Relaxed surfaces of Au3Pd2Ag4 (Cm)

Miller indices refer to the conventional cell with roughly a = 5.0 Å, b = 8.6 Å, c = 7.2 Å, beta = 103.3°. A slab's termination, or an adsorbate's site, needn't be the most stable one. Unless it was free, the lattice is the bulk crystal's, which may come from another functional.

A (20-1) slab (12 Ag, 9 Au and 6 Pd atoms), relaxed in RPBE with the first 9 atoms held:
27
Lattice="8.507 0 0 -3.9987 7.5087 0 0 0 20.5659" pbc="T T F"
Pd 1.001 1.08 9.741
Au 2.522 3.594 9.716
Pd 4.026 6.118 9.741
Ag 3.876 1.069 10.29
Ag 5.386 3.585 10.29
Au -1.608 6.073 10.265
Au 6.803 1.023 10.838
Ag -0.185 3.513 10.85
Ag 1.321 6.021 10.85
Au -3.971 7.492 7.314
Pd 1.522 2.501 7.383
Pd 3.016 4.99 7.383
Au 4.377 2.48 7.695
Ag -2.633 4.96 7.705
Ag -1.108 7.501 7.705
Ag -1.227 2.441 8.222
Au 0.262 4.95 8.18
Ag 1.776 7.444 8.222
Pd 2.058 2.195 12.219
Pd 3.538 4.661 12.219
Au -3.452 7.181 12.259
Au 4.894 2.169 12.842
Ag -2.111 4.657 12.886
Ag -0.595 7.183 12.886
Ag -0.665 2.119 13.345
Au 0.845 4.6 13.291
Ag 2.326 7.1 13.345

A (20-1) slab (12 Ag, 9 Au and 6 Pd atoms), relaxed in RPBE with the first 15 atoms held:
27
Lattice="8.507 0 0 -3.9987 7.5087 0 0 0 20.5659" pbc="T T F"
Pd 1.522 2.501 6.133
Pd 3.016 4.99 6.133
Au -3.971 7.492 6.064
Au 4.377 2.48 6.445
Ag -2.633 4.96 6.455
Ag -1.108 7.501 6.455
Au 0.262 4.95 6.93
Ag -1.227 2.441 6.972
Ag 1.776 7.444 6.972
Pd 1.001 1.08 8.491
Au 2.522 3.594 8.466
Pd 4.026 6.118 8.491
Ag 3.876 1.069 9.04
Ag 5.386 3.585 9.04
Au -1.608 6.073 9.015
Au 6.797 1.026 9.517
Ag -0.204 3.508 9.497
Ag 1.316 6.04 9.497
Pd 2.045 2.202 10.958
Pd 3.526 4.668 10.958
Au -3.462 7.186 11.003
Au 4.884 2.175 11.582
Ag -2.119 4.662 11.619
Ag -0.602 7.187 11.619
Au 0.822 4.614 11.949
Ag -0.682 2.131 12.028
Ag 2.307 7.109 12.028

A (20-1) slab with O added as an adsorbate (12 Ag, 9 Au, 1 O and 6 Pd atoms), relaxed in RPBE with the first 15 atoms held:
28
Lattice="8.507 0 0 -3.9987 7.5087 0 0 0 20.5659" pbc="T T F"
Ag -0.665 2.119 5.97
Au 0.845 4.6 6.025
Ag 2.326 7.1 5.97
Ag -2.111 4.657 6.43
Ag -0.595 7.183 6.43
Au 4.894 2.169 6.474
Pd 2.058 2.195 7.097
Pd 3.538 4.661 7.097
Au -3.452 7.181 7.057
Au 6.803 1.023 8.478
Ag -0.185 3.513 8.466
Ag 1.321 6.021 8.466
Ag 3.876 1.069 9.026
Ag 5.386 3.585 9.026
Au -1.608 6.073 9.051
Pd 0.988 1.09 9.521
Au 2.505 3.603 9.507
Pd 4.01 6.124 9.521
Ag -1.296 2.467 11.041
Ag 1.723 7.493 11.041
Au 0.077 5.062 11.064
Au 4.34 2.502 11.538
Ag 2.805 0.066 11.581
Ag 5.769 5.002 11.581
Au 8.477 0.017 11.932
Pd 1.445 2.527 11.906
Pd 2.957 5.044 11.906
O 1.242 4.362 12.78

A (20-1) slab with O added as an adsorbate (12 Ag, 9 Au, 1 O and 6 Pd atoms), relaxed in RPBE with the first 15 atoms held:
28
Lattice="8.507 0 0 -3.9987 7.5087 0 0 0 20.5659" pbc="T T F"
Pd 1.522 2.501 6.133
Pd 3.016 4.99 6.133
Au -3.971 7.492 6.064
Au 4.377 2.48 6.445
Ag -2.633 4.96 6.455
Ag -1.108 7.501 6.455
Au 0.262 4.95 6.93
Ag -1.227 2.441 6.972
Ag 1.776 7.444 6.972
Pd 1.001 1.08 8.491
Au 2.522 3.594 8.466
Pd 4.026 6.118 8.491
Ag 3.876 1.069 9.04
Ag 5.386 3.585 9.04
Au -1.608 6.073 9.015
Ag -0.218 3.513 9.507
Ag 1.305 6.05 9.507
Au 6.786 1.033 9.582
Pd 2.019 2.191 10.931
Pd 3.523 4.696 10.931
Au -3.479 7.196 10.958
Au 5.023 2.092 11.562
Ag -2.12 4.674 11.602
Ag -0.613 7.183 11.602
Au 0.706 4.684 11.98
Ag -0.65 2.128 12.07
Ag 2.324 7.082 12.07
O 3.267 3.146 12.285

A (20-1) slab with O added as an adsorbate (12 Ag, 9 Au, 1 O and 6 Pd atoms), relaxed in RPBE with the first 15 atoms held:
28
Lattice="8.507 0 0 -3.9987 7.5087 0 0 0 20.5659" pbc="T T F"
Ag -0.665 2.119 5.97
Au 0.845 4.6 6.025
Ag 2.326 7.1 5.97
Ag -2.111 4.657 6.43
Ag -0.595 7.183 6.43
Au 4.894 2.169 6.474
Pd 2.058 2.195 7.097
Pd 3.538 4.661 7.097
Au -3.452 7.181 7.057
Au 6.803 1.023 8.478
Ag -0.185 3.513 8.466
Ag 1.321 6.021 8.466
Ag 3.876 1.069 9.026
Ag 5.386 3.585 9.026
Au -1.608 6.073 9.051
Pd 0.993 1.09 9.526
Au 2.506 3.603 9.519
Pd 4.013 6.12 9.526
Au 0.224 4.973 11.028
Ag -1.221 2.44 11.061
Ag 1.781 7.439 11.061
Au 4.442 2.44 11.543
Ag -2.625 4.956 11.585
Ag -1.1 7.496 11.585
Pd 1.53 2.486 11.933
Pd 3.033 4.99 11.933
Au -3.962 7.487 11.914
O 2.192 3.792 13.236

A (20-1) slab with O2H added as an adsorbate (12 Ag, 9 Au, 1 H, 2 O and 6 Pd atoms), relaxed in RPBE with the first 15 atoms held:
30
Lattice="8.507 0 0 -3.9987 7.5087 0 0 0 20.5659" pbc="T T F"
Ag -0.665 2.119 5.97
Au 0.845 4.6 6.025
Ag 2.326 7.1 5.97
Ag -2.111 4.657 6.43
Ag -0.595 7.183 6.43
Au 4.894 2.169 6.474
Pd 2.058 2.195 7.097
Pd 3.538 4.661 7.097
Au -3.452 7.181 7.057
Au 6.803 1.023 8.478
Ag -0.185 3.513 8.466
Ag 1.321 6.021 8.466
Ag 3.876 1.069 9.026
Ag 5.386 3.585 9.026
Au -1.608 6.073 9.051
Pd 1.017 1.115 9.535
Au 2.508 3.597 9.516
Pd 4.008 6.099 9.522
Ag -1.217 2.441 11.06
Au 0.252 4.962 11.058
Ag 1.785 7.435 11.066
Au 4.426 2.456 11.549
Ag -2.615 4.954 11.583
Ag -1.092 7.493 11.58
Pd 1.541 2.501 11.949
Pd 3.032 4.959 11.899
Au -3.961 7.482 11.908
O 1.668 2.954 13.916
O 2.351 4.248 14.109
H 1.588 4.818 14.336

A (20-1) slab with O2H added as an adsorbate (12 Ag, 9 Au, 1 H, 2 O and 6 Pd atoms), relaxed in RPBE with the first 15 atoms held:
30
Lattice="8.507 0 0 -3.9987 7.5087 0 0 0 20.5659" pbc="T T F"
Ag -0.665 2.119 5.97
Au 0.845 4.6 6.025
Ag 2.326 7.1 5.97
Ag -2.111 4.657 6.43
Ag -0.595 7.183 6.43
Au 4.894 2.169 6.474
Pd 2.058 2.195 7.097
Pd 3.538 4.661 7.097
Au -3.452 7.181 7.057
Au 6.803 1.023 8.478
Ag -0.185 3.513 8.466
Ag 1.321 6.021 8.466
Ag 3.876 1.069 9.026
Ag 5.386 3.585 9.026
Au -1.608 6.073 9.051
Pd 1.011 1.099 9.542
Au 2.51 3.601 9.516
Pd 4.013 6.1 9.542
Au 0.252 4.956 11.039
Ag -1.204 2.429 11.062
Ag 1.798 7.429 11.062
Au 4.452 2.435 11.536
Ag -2.599 4.945 11.592
Ag -1.078 7.478 11.592
Pd 1.568 2.482 11.921
Pd 3.055 4.957 11.922
Au -3.943 7.475 11.919
O 2.308 3.727 13.539
H 0.671 4.69 13.857
O 1.345 4.313 14.463
